Relaxed point defects in Al3SbTe3 (P21)

Each is one defect in a periodic cell, named by the atoms that it adds and removes. Nearby atoms may have rearranged, and its site needn't be the most stable one. Unless it was free, the lattice is the bulk crystal's, which may come from another functional.

Al in place of one Te atom (Al25Sb8Te23, charge +2, atomic moments summing to 0.4 μB), relaxed in r2SCAN+rVV10:
56
Lattice="1.6672 7.0049 -11.0369 -1.6672 7.0049 11.0369 11.2802 7.0049 -0.057" pbc="T T T"
Al 12.476 14.015 -10.01
Te 5.311 9.716 -8.477
Sb 2.825 6.159 -8.017
Te 7.03 13.193 -6.684
Al 6.869 10.529 -6.495
Al 2.03 7.079 -5.673
Te 2.082 9.748 -5.563
Te 10.801 13.223 -5.536
Al 10.785 10.562 -5.388
Al 5.966 7.101 -4.471
Al 6.086 13.967 -4.337
Te 6.062 9.696 -4.092
Te 3.646 6.028 -3.845
Te 3.66 13.064 -3.812
Sb 10.087 16.6 -3.159
Al 10.027 13.916 -3.077
Sb 10.031 9.629 -2.996
Te 7.617 13.039 -2.415
Al 7.681 10.079 -1.69
Al 2.822 7.267 -1.57
Te 3.001 9.797 -1.611
Te 3.07 2.756 -1.511
Al 2.911 14.206 -1.437
Al 0.633 3.411 -1.221
Sb 0.469 6.09 -1.183
Al 0.547 10.426 -1.211
Sb 0.482 13.089 -1.201
Al 6.916 7.624 -0.505
Te 6.66 16.643 -0.269
Te 4.636 6.253 0.137
Te 4.55 13.083 0.229
Sb 10.852 9.658 1.048
Al 10.722 13.979 1.049
Al 8.439 10.797 1.145
Sb 10.802 16.657 1.07
Al 8.351 17.7 1.319
Te 8.3 6.365 1.483
Te 8.288 13.302 1.536
Te 3.633 9.748 2.385
Al 3.592 14.027 2.388
Al 3.668 7.082 2.479
Sb 1.222 6.177 2.957
Al 1.128 10.493 3.043
Al 1.163 3.507 3.051
Te 7.563 9.637 3.543
Te 7.566 16.632 3.73
Al 5.212 10.555 4.341
Te 5.306 13.234 4.298
Al 0.442 7.068 5.338
Te 9.187 13.23 5.418
Te 0.379 9.732 5.498
Al 9.159 10.548 5.5
Te 4.272 9.646 6.641
Al 8.549 13.999 7.873
Te 6.025 13.075 8.346
Al 5.99 10.349 8.557

Al in place of one Te atom (Al25Sb8Te23, charge -4, atomic moments summing to 0.4 μB), relaxed in r2SCAN+rVV10:
56
Lattice="1.6672 7.0049 -11.0369 -1.6672 7.0049 11.0369 11.2802 7.0049 -0.057" pbc="T T T"
Al 12.42 13.922 -9.882
Te 9.988 13.222 -9.501
Te 5.472 9.718 -8.906
Sb 2.771 6.25 -7.833
Te 6.953 13.193 -6.801
Al 6.846 10.441 -6.716
Al 11.53 16.84 -5.798
Al 1.86 7.577 -5.601
Te 10.72 13.038 -5.467
Al 10.736 10.442 -5.379
Te 3.382 9.877 -5.316
Al 5.97 9.64 -4.507
Al 5.88 7.107 -4.398
Al 6.116 14.028 -4.443
Te 3.463 6.059 -3.877
Te 3.71 13.184 -3.755
Sb 10.285 16.564 -3.322
Al 10.065 13.92 -3.082
Sb 9.836 9.605 -3.038
Al 7.307 10.553 -2.544
Te 7.575 13.255 -2.41
Te 2.777 2.739 -1.693
Al 2.821 7.099 -1.482
Te 3.026 9.671 -1.461
Al 2.78 14.208 -1.413
Al 0.568 10.389 -1.26
Sb 0.378 13.077 -1.163
Al 0.361 3.373 -1.1
Sb 0.383 6.051 -1.116
Te 6.892 16.578 -0.409
Te 6.839 9.558 -0.215
Te 4.477 6.082 0.24
Te 4.392 13.075 0.258
Sb 10.863 16.608 1.046
Al 10.705 13.926 1.149
Sb 10.892 9.596 1.311
Al 8.454 17.68 1.342
Al 8.429 10.651 1.48
Te 8.281 13.216 1.536
Al 3.55 7.053 2.415
Te 3.557 9.734 2.44
Al 3.533 14.069 2.461
Al 1.102 10.569 3.05
Sb 1.17 6.125 3.066
Al 1.432 3.452 3.174
Te 7.62 16.519 3.646
Te 7.519 9.509 3.731
Al 5.212 10.536 4.319
Te 5.248 13.172 4.329
Al 0.336 7.019 5.41
Te 0.353 9.683 5.443
Te 9.277 12.954 5.624
Te 4.312 9.689 6.663
Al 8.37 13.942 7.893
Al 6.209 10.454 8.425
Te 5.924 13.077 8.474

Te in place of one Sb atom (Al60Sb19Te61, charge +1), relaxed in r2SCAN+rVV10:
140
Lattice="9.613 7.0049 10.9799 12.9474 0 -11.0938 1.6672 14.0097 -11.0369" pbc="T T T"
Al 14.046 13.907 -20.963
Al 15.011 14.045 -16.753
Te 15.06 9.711 -16.655
Te 12.489 13.211 -16.578
Al 12.538 10.537 -16.49
Al 7.696 14.014 -15.462
Te 18.886 16.688 -15.466
Te 16.604 13.051 -14.887
Al 11.745 6.945 -14.122
Sb 11.752 9.621 -14.145
Al 11.728 13.939 -14.136
Al 20.613 17.51 -13.564
Al 9.33 10.489 -13.509
Te 9.256 13.182 -13.507
Te 15.942 9.729 -12.663
Te 15.941 16.73 -12.593
Al 15.804 7.175 -12.507
Al 15.816 14.166 -12.516
Al 4.523 14.181 -12.448
Al 13.515 3.401 -12.257
Sb 13.387 6.075 -12.251
Al 13.506 10.391 -12.265
Sb 13.392 13.081 -12.276
Te 19.726 16.535 -11.388
Te 8.431 9.551 -11.321
Te 17.456 13.035 -10.871
Te 6.176 13.04 -10.811
Sb 12.506 2.572 -9.932
Al 12.378 6.897 -9.926
Sb 12.502 9.577 -9.936
Al 12.402 13.801 -9.926
Te 12.517 16.581 -9.931
Al 10.088 3.674 -9.679
Al 10.086 10.679 -9.685
Al 21.367 17.683 -9.741
Te 21.227 20.233 -9.576
Te 9.947 6.225 -9.515
Te 9.953 13.248 -9.53
Al 16.558 6.998 -8.686
Te 16.63 9.693 -8.7
Al 16.578 13.991 -8.686
Te 16.635 16.692 -8.714
Al 5.28 7.001 -8.627
Te 5.347 9.693 -8.646
Al 5.273 14.002 -8.632
Al 14.147 3.454 -8.068
Sb 14.135 6.129 -8.051
Al 14.149 10.441 -8.068
Al 2.866 10.449 -8.01
Sb 2.853 13.123 -7.999
Sb 14.156 13.129 -8.033
Al 14.203 17.486 -8.025
Te 20.557 16.54 -7.372
Te 9.284 2.535 -7.299
Te 9.286 9.549 -7.316
Te 9.288 16.54 -7.292
Te 18.29 6.187 -6.783
Te 18.298 13.185 -6.783
Te 18.294 20.196 -6.788
Al 6.906 3.515 -6.677
Te 7.015 6.19 -6.725
Al 6.901 10.512 -6.684
Al 18.184 10.506 -6.733
Te 7.007 13.189 -6.731
Al 18.188 17.521 -6.729
Al 13.349 7.045 -5.705
Al 13.346 14.025 -5.685
Te 13.4 2.706 -5.615
Al 2.066 7.04 -5.65
Te 13.4 9.717 -5.615
Te 22.105 13.215 -5.593
Te 13.387 16.705 -5.637
Al 10.882 3.543 -5.453
Te 10.825 6.212 -5.533
Te 10.825 13.212 -5.529
Al 10.875 10.538 -5.448
Al 10.871 17.569 -5.427
Al 17.321 7.011 -4.468
Al 17.323 14.011 -4.472
Te 5.927 2.683 -4.368
Al 6.027 7.013 -4.421
Te 5.932 9.688 -4.371
Te 17.214 9.686 -4.42
Al 6.046 14.012 -4.416
Te 17.204 16.687 -4.429
Te 3.654 6.037 -3.787
Te 14.939 6.033 -3.849
Te 14.943 13.038 -3.837
Te 14.933 20.043 -3.848
Sb 21.372 9.629 -3.154
Sb 10.063 2.607 -3.111
Al 10.062 6.951 -3.091
Sb 10.086 9.623 -3.102
Al 10.075 13.953 -3.076
Sb 10.089 16.628 -3.095
Al 7.651 3.518 -2.478
Te 18.874 6.19 -2.506
Al 7.662 10.496 -2.467
Al 18.947 10.5 -2.516
Te 18.877 13.196 -2.507
Te 7.582 6.197 -2.445
Te 7.596 13.19 -2.449
Te 14.271 16.733 -1.667
Te 3.003 2.721 -1.574
Te 14.275 9.721 -1.627
Al 14.152 7.172 -1.477
Al 14.139 14.183 -1.465
Al 11.85 3.431 -1.317
Sb 11.716 6.086 -1.217
Al 11.842 10.403 -1.23
Sb 11.722 13.077 -1.215
Al 11.845 17.411 -1.222
Sb 11.721 20.083 -1.214
Te 6.81 2.49 -0.292
Te 6.772 9.529 -0.285
Te 18.049 9.54 -0.336
Te 4.514 6.044 0.227
Te 15.792 6.031 0.166
Te 15.791 13.049 0.172
Al 10.726 6.919 1.108
Sb 10.832 9.586 1.1
Al 10.716 13.905 1.112
Sb 10.838 16.579 1.1
Al 8.332 3.684 1.387
Al 8.409 10.681 1.358
Te 8.297 6.219 1.508
Te 8.283 13.231 1.518
Al 14.906 7.004 2.343
Te 14.961 9.694 2.34
Te 3.679 2.688 2.385
Sb 12.471 6.134 2.982
Al 12.48 10.457 2.969
Sb 12.471 13.129 2.985
Te 7.619 9.543 3.731
Al 5.218 3.516 4.35
Al 11.674 7.043 5.34
Te 11.732 9.71 5.416
Te 9.153 6.22 5.508
Al 9.209 10.545 5.594
Al 8.407 6.957 7.964

Sb in place of one Te atom (Al60Sb21Te59, charge -1), relaxed in r2SCAN+rVV10:
140
Lattice="9.613 7.0049 10.9799 12.9474 0 -11.0938 1.6672 14.0097 -11.0369" pbc="T T T"
Al 14.063 13.898 -20.952
Te 15.07 9.702 -16.657
Al 15.036 14.035 -16.72
Te 12.502 13.21 -16.564
Al 12.549 10.542 -16.476
Al 7.705 14.003 -15.455
Sb 18.707 16.755 -15.434
Te 16.614 13.004 -14.88
Al 11.747 6.941 -14.121
Sb 11.759 9.615 -14.136
Al 11.748 13.947 -14.117
Al 20.509 17.459 -13.634
Al 9.335 10.489 -13.505
Te 9.264 13.183 -13.495
Te 15.939 9.715 -12.669
Te 15.944 16.72 -12.662
Al 15.801 7.165 -12.506
Al 15.812 14.163 -12.539
Al 4.522 14.17 -12.443
Al 13.509 3.386 -12.259
Sb 13.385 6.061 -12.253
Al 13.507 10.398 -12.259
Sb 13.389 13.072 -12.248
Te 19.738 16.544 -11.359
Te 8.443 9.531 -11.323
Te 17.45 13.039 -10.872
Te 6.164 13.03 -10.803
Sb 12.52 2.564 -9.922
Al 12.395 6.89 -9.918
Sb 12.508 9.567 -9.933
Al 12.38 13.901 -9.926
Sb 12.506 16.575 -9.94
Al 10.098 3.659 -9.682
Al 10.089 10.671 -9.677
Al 21.374 17.677 -9.742
Te 21.243 20.229 -9.569
Te 9.96 6.211 -9.524
Te 9.949 13.22 -9.521
Al 16.573 6.993 -8.673
Te 16.629 9.691 -8.7
Al 16.557 13.999 -8.696
Te 16.634 16.694 -8.705
Al 5.274 6.994 -8.629
Te 5.351 9.682 -8.638
Al 5.297 14.013 -8.61
Al 14.186 3.43 -8.061
Al 14.151 10.452 -8.07
Sb 14.136 13.125 -8.053
Al 14.148 17.444 -8.069
Sb 14.148 6.111 -8.047
Al 2.875 10.455 -8.013
Sb 2.869 13.127 -7.983
Te 20.575 16.548 -7.355
Te 9.276 2.526 -7.312
Te 9.288 9.536 -7.305
Te 9.281 16.55 -7.317
Te 18.303 6.176 -6.805
Te 18.289 13.184 -6.791
Te 18.29 20.187 -6.788
Al 6.902 3.499 -6.683
Te 7.008 6.173 -6.732
Al 6.906 10.523 -6.683
Al 18.184 10.504 -6.735
Te 6.998 13.175 -6.703
Al 18.19 17.508 -6.74
Al 2.068 7.035 -5.656
Al 13.356 7.036 -5.705
Al 13.342 14.04 -5.707
Te 13.403 2.703 -5.613
Te 13.395 9.709 -5.627
Te 22.108 13.207 -5.592
Te 13.391 16.709 -5.623
Al 10.884 3.519 -5.459
Te 10.835 6.195 -5.531
Te 10.824 13.213 -5.529
Al 10.874 10.545 -5.446
Al 10.853 17.52 -5.438
Al 17.348 6.983 -4.489
Al 17.318 14.004 -4.478
Te 5.94 2.669 -4.37
Al 6.042 7.006 -4.42
Te 5.946 9.675 -4.372
Te 17.217 9.672 -4.43
Al 6.025 14.137 -4.41
Te 17.216 16.682 -4.428
Te 3.658 6.035 -3.793
Te 14.943 6.048 -3.846
Te 14.937 13.039 -3.847
Te 14.939 20.043 -3.844
Sb 21.372 9.611 -3.157
Sb 10.093 2.611 -3.107
Al 10.085 6.94 -3.084
Sb 10.091 9.612 -3.105
Al 10.051 13.967 -3.082
Sb 10.05 16.637 -3.085
Al 7.674 3.482 -2.466
Te 7.6 6.174 -2.464
Te 18.879 6.174 -2.509
Al 7.673 10.505 -2.469
Al 18.947 10.483 -2.531
Te 7.589 13.171 -2.479
Te 18.879 13.181 -2.52
Te 2.987 2.709 -1.608
Te 14.274 9.726 -1.625
Te 14.276 16.726 -1.624
Al 14.142 7.172 -1.48
Al 14.128 14.177 -1.472
Al 11.848 3.383 -1.226
Sb 11.728 6.06 -1.217
Al 11.839 10.404 -1.229
Sb 11.709 13.077 -1.226
Al 11.832 17.395 -1.242
Sb 11.719 20.073 -1.212
Te 6.779 2.526 -0.286
Te 6.779 9.531 -0.289
Te 18.054 9.539 -0.342
Te 4.504 6.037 0.226
Te 15.792 6.036 0.165
Te 15.781 13.04 0.169
Al 10.721 6.89 1.107
Sb 10.835 9.565 1.094
Al 10.714 13.908 1.105
Sb 10.848 16.581 1.101
Al 8.42 3.658 1.376
Al 8.42 10.674 1.355
Te 8.292 6.214 1.509
Te 8.287 13.224 1.527
Al 14.888 6.988 2.345
Te 14.955 9.684 2.338
Te 3.707 2.686 2.386
Sb 12.469 6.112 2.989
Al 12.474 10.445 2.962
Sb 12.467 13.119 2.979
Te 7.62 9.537 3.728
Al 5.208 3.463 4.457
Al 11.674 7.029 5.333
Te 11.73 9.703 5.41
Te 9.162 6.194 5.518
Al 9.207 10.534 5.593
Al 8.396 6.933 7.964
